Relaxed crystal structures

NaGaSi (P4/nmm), relaxed in r2SCAN:
{"group": "P4/nmm", "origin": 2, "cell": {"a": 4.131, "c": 7.281}, "sites": [["Na", "2c", 0.25, 0.25, 0.6418], ["Ga", "2a", 0.75, 0.25, 0], ["Si", "2c", 0.25, 0.25, 0.2105]]}

CsKAl2Si2 (P4mm), relaxed in r2SCAN:
{"group": "P4mm", "cell": {"a": 4.265, "c": 9.344}, "sites": [["Cs", "1b", 0.5, 0.5, 0.366], ["K", "1a", 0, 0, 0.7057], ["Al", "2c", 0.5, 0, 0.008], ["Si", "1a", 0, 0, 0.1625], ["Si", "1b", 0.5, 0.5, 0.8495]]}

Cs2K2ZnAl3Si4 (Cmm2), relaxed in r2SCAN:
{"group": "Cmm2", "cell": {"a": 8.402, "b": 8.4, "c": 9.669}, "sites": [["Zn", "2a", 0, 0, 0.008], ["Al", "2b", 0, 0.5, 0.0078], ["Al", "4c", 0.25, 0.25, 0.0072], ["Si", "4d", 0.2509, 0, 0.161], ["K", "4d", 0.2482, 0, 0.7084], ["Cs", "4e", 0, 0.2483, 0.3624], ["Si", "4e", 0, 0.2511, 0.8498]]}

K2SrAl4Si4 (I4/mmm), relaxed in r2SCAN:
{"group": "I4/mmm", "cell": {"a": 4.346, "c": 26.692}, "sites": [["Sr", "2a", 0, 0, 0], ["K", "4e", 0, 0, 0.2958], ["Al", "8g", 0, 0.5, 0.0996], ["Si", "4e", 0, 0, 0.4525], ["Si", "4e", 0, 0, 0.1503]]}

Cs4MgAl3Si4 (P-42m), relaxed in r2SCAN:
{"group": "P-42m", "cell": {"a": 6.18, "c": 9.419}, "sites": [["Mg", "1a", 0, 0, 0], ["Al", "1d", 0.5, 0.5, 0], ["Al", "2e", 0.5, 0, 0], ["Si", "4n", 0.2605, 0.2605, 0.1554], ["Cs", "4n", 0.2473, 0.2473, 0.6542]]}

KLiAl2Si2 (P4/nmm), relaxed in r2SCAN:
{"group": "P4/nmm", "origin": 2, "cell": {"a": 4.124, "c": 15.101}, "sites": [["K", "2c", 0.25, 0.25, 0.5859], ["Li", "2c", 0.25, 0.25, 0.0594], ["Al", "4f", 0.75, 0.25, 0.2181], ["Si", "2c", 0.25, 0.25, 0.8828], ["Si", "2c", 0.25, 0.25, 0.3181]]}

RbNaAl2Si2 (Pmma), relaxed in r2SCAN:
{"group": "Pmma", "cell": {"a": 5.918, "b": 5.88, "c": 8.682}, "sites": [["Na", "2e", 0.25, 0, 0.2872], ["Rb", "2f", 0.25, 0.5, 0.6303], ["Al", "4g", 0, 0.2555, 0], ["Si", "2e", 0.25, 0, 0.8297], ["Si", "2f", 0.25, 0.5, 0.1767]]}
